Relaxed structures: In0.125Ga0.875As/In0.5625Al0.4375P on GaAs(001)

Each layer is strained to the substrate's lattice, and an alloy is one quasirandom cell.

A superlattice of the two layers (Al11As24Ga20In17P24), relaxed in r2SCAN:
96
Lattice="7.9917 0 0 0 7.9917 0 0 0 34.4769" pbc="T T T"
Ga 0.007 4.038 0.692
Ga 3.991 4.031 0.716
In 0.013 7.959 0.658
Ga 3.988 7.96 0.727
As 6.001 4.11 2.095
As 2.073 0.003 2.23
As 1.994 4.002 2.156
As 5.92 7.881 2.166
Ga 2.011 2.019 3.618
In 5.988 2.019 3.605
Ga 2.01 5.98 3.617
Ga 5.983 5.977 3.64
As 0.006 5.993 5.044
As 0.091 1.998 5.114
As 3.91 2.004 5.13
As 3.991 5.981 5.061
Ga 0.019 4.01 6.493
Ga 3.982 4.007 6.492
Ga 0.018 7.977 6.494
Ga 3.979 7.975 6.497
As 2.011 4.008 7.91
As 5.984 3.995 7.885
As 1.998 7.98 7.93
As 5.995 7.99 7.904
Ga 2.011 2.011 9.319
Ga 5.982 2.009 9.318
Ga 2.009 5.982 9.32
Ga 5.979 5.981 9.317
As 0.004 2.077 10.704
As 0.01 5.916 10.688
As 3.994 1.993 10.768
As 3.98 5.995 10.752
Ga 0.022 4.007 12.183
Ga 3.981 4.004 12.175
In 0.025 7.983 12.235
Ga 3.976 7.979 12.189
As 2.009 3.991 13.647
As 5.992 4.068 13.55
As 5.877 7.908 13.67
As 2.119 0.006 13.766
Ga 2.053 2.03 15.143
In 5.954 2.028 15.142
Ga 2.043 5.963 15.12
Ga 5.949 5.954 15.085
As 7.973 6.002 16.436
As 0.102 1.979 16.574
As 4.016 5.875 16.58
As 3.906 2.102 16.719
In 7.984 4.035 18.119
Al 3.995 4.031 18.173
In 4.001 7.945 18.174
In 7.986 7.943 18.168
P 2.081 4.118 19.542
P 5.906 3.998 19.588
P 1.995 7.882 19.7
P 5.996 7.991 19.745
Al 5.981 2.047 20.983
In 2.008 2.053 21.016
Al 2.008 5.945 21.016
Al 5.98 5.945 20.978
P 4.006 5.887 22.312
P 7.978 5.876 22.293
P 4.117 2.1 22.422
P 7.87 2.106 22.402
Al 4.031 4.028 23.779
Al 7.954 4.027 23.775
In 4.034 7.956 23.775
In 7.946 7.955 23.776
P 1.998 4 25.03
P 2.003 0.005 25.236
P 5.992 4.112 25.152
P 5.98 7.888 25.359
In 2.017 2.063 26.672
In 5.977 2.059 26.669
In 2.016 5.938 26.673
Al 5.98 5.942 26.67
P 7.88 5.967 28.05
P 4.112 5.876 28.123
P 7.99 2.013 28.168
P 4.001 2.107 28.241
Al 4.034 4.028 29.602
In 7.944 7.95 29.617
In 4.038 7.954 29.6
In 7.945 4.028 29.653
P 2.117 4.113 30.969
P 5.861 3.999 31.118
P 2.001 7.884 31.081
P 5.984 0.003 31.229
In 2.038 2.038 32.424
Al 2.036 5.96 32.423
Al 5.95 2.035 32.48
Al 5.951 5.964 32.474
P 0.021 5.877 33.683
P 7.906 2.119 33.8
P 3.97 5.995 33.824
P 4.078 1.999 33.937
